Relaxed point defects in Ba8Nb7O24 (P-3m1)

Each is one defect in a periodic cell, named by the atoms that it adds and removes. Nearby atoms may have rearranged, and its site needn't be the most stable one. Unless it was free, the lattice is the bulk crystal's, which may come from another functional.

One O vacancy (Ba24Nb21O71, net moment 0.7 μB), relaxed in r2SCAN:
116
Lattice="0 0 -18.9153 8.7075 5.0273 -18.9153 8.7075 -5.0273 18.9153" pbc="T T T"
Ba 8.698 5.017 -34.229
O 10.138 4.192 -32.023
O 8.724 3.398 -29.7
Ba 11.562 3.26 -29.2
O 10.11 4.202 -27.023
O 8.692 3.35 -24.715
Nb 8.692 1.683 -23.672
O 7.252 2.515 -22.419
O 10.135 2.515 -22.419
O 5.796 1.69 -20.085
Ba 8.698 1.683 -20.106
O 11.602 1.688 -20.084
Ba 14.501 1.681 -20.106
O 10.155 4.19 -20.081
Nb 5.797 0.004 -18.911
Nb 11.6 0.005 -18.904
O 4.341 0.845 -17.734
O 7.254 0.845 -17.722
O 10.144 0.845 -17.73
O 13.058 0.847 -17.723
O 8.698 3.35 -17.723
Ba 11.6 3.351 -17.704
Nb 2.902 1.676 -16.574
Nb 8.7 1.676 -16.554
O 2.901 -0.012 -15.395
O 8.71 -0.013 -15.388
O 14.515 -0.008 -15.389
O 7.244 2.512 -15.368
O 10.167 2.515 -15.389
Ba 5.796 0.005 -15.343
Ba 11.614 0.013 -15.314
Nb 5.803 3.35 -14.133
O 10.144 -0.854 -13.081
O 4.301 -0.806 -13.063
O 7.221 -0.818 -13.109
O 13.049 -0.821 -13.108
O 15.926 -0.843 -13.064
O 5.751 1.706 -13.063
O 11.596 1.711 -13.064
Ba 14.508 1.636 -12.869
Ba 2.916 1.668 -12.929
Ba 8.74 1.699 -12.869
Nb 5.952 -0.085 -11.773
Nb 11.618 -0.055 -11.627
Nb 0.052 0.02 -11.627
O 11.696 -1.715 -10.789
O 10.169 0.744 -10.775
O 1.528 0.783 -10.789
O 13.03 0.8 -10.785
O 5.657 -1.567 -10.738
O 7.089 0.912 -10.738
Ba 14.568 -1.588 -10.285
Ba 8.755 -1.703 -10.248
Ba 8.681 1.672 -8.575
O 4.341 -0.778 -8.145
O 7.204 -0.808 -8.128
O 10.182 -0.83 -8.106
O 13.026 -0.802 -8.107
O 15.975 -0.814 -8.113
O 5.747 1.657 -8.145
O 11.595 1.654 -8.113
Nb 5.774 0.018 -7.286
Nb 11.604 0.012 -7.261
Nb 17.401 -0.001 -7.261
Ba 2.888 -1.667 -6.021
Ba 8.684 -1.662 -6.02
Ba 14.498 -1.667 -6.021
O 5.778 -1.691 -5.826
O 11.6 -1.692 -5.81
O 4.325 0.855 -5.811
O 7.256 0.869 -5.826
O 10.126 0.857 -5.807
O 13.055 0.852 -5.8
Nb 5.791 -3.342 -4.757
Nb 11.596 -3.343 -4.746
Ba 5.792 0.007 -3.594
Ba 11.596 0.008 -3.585
O 4.351 -2.511 -3.504
O 7.229 -2.508 -3.51
O 10.157 -2.513 -3.507
O 13.039 -2.513 -3.502
O 2.891 0.019 -3.502
O 8.689 0.021 -3.51
O 14.499 0.02 -3.503
Nb 2.892 -1.67 -2.334
Nb 8.695 -1.669 -2.336
Nb 14.502 -1.67 -2.334
O 8.697 -3.34 -1.17
Ba 11.6 -3.346 -1.193
O 4.337 -0.837 -1.169
O 7.253 -0.836 -1.167
O 10.143 -0.835 -1.17
O 13.059 -0.835 -1.166
O 15.949 -0.837 -1.168
Nb 8.698 -5.021 0.011
O 7.243 -4.18 1.185
O 10.157 -4.181 1.185
O 5.798 -1.678 1.193
Ba 8.7 -1.671 1.195
O 11.602 -1.678 1.185
Ba 14.507 -1.667 1.211
Nb 5.801 -3.345 2.361
O 4.349 -2.502 3.547
O 7.269 -2.509 3.528
O 10.148 -2.507 3.526
O 13.071 -2.506 3.521
Nb 8.744 -1.697 4.73
Nb 2.903 -1.673 4.783
O 8.714 -3.331 5.835
O 7.343 -4.152 8.141
Ba 5.795 -3.327 10.341
Ba 11.568 -3.327 10.435
O 8.712 -3.376 10.809
O 7.223 -4.171 13.108
O 10.168 -4.172 13.105
Ba 8.693 -5.019 15.331
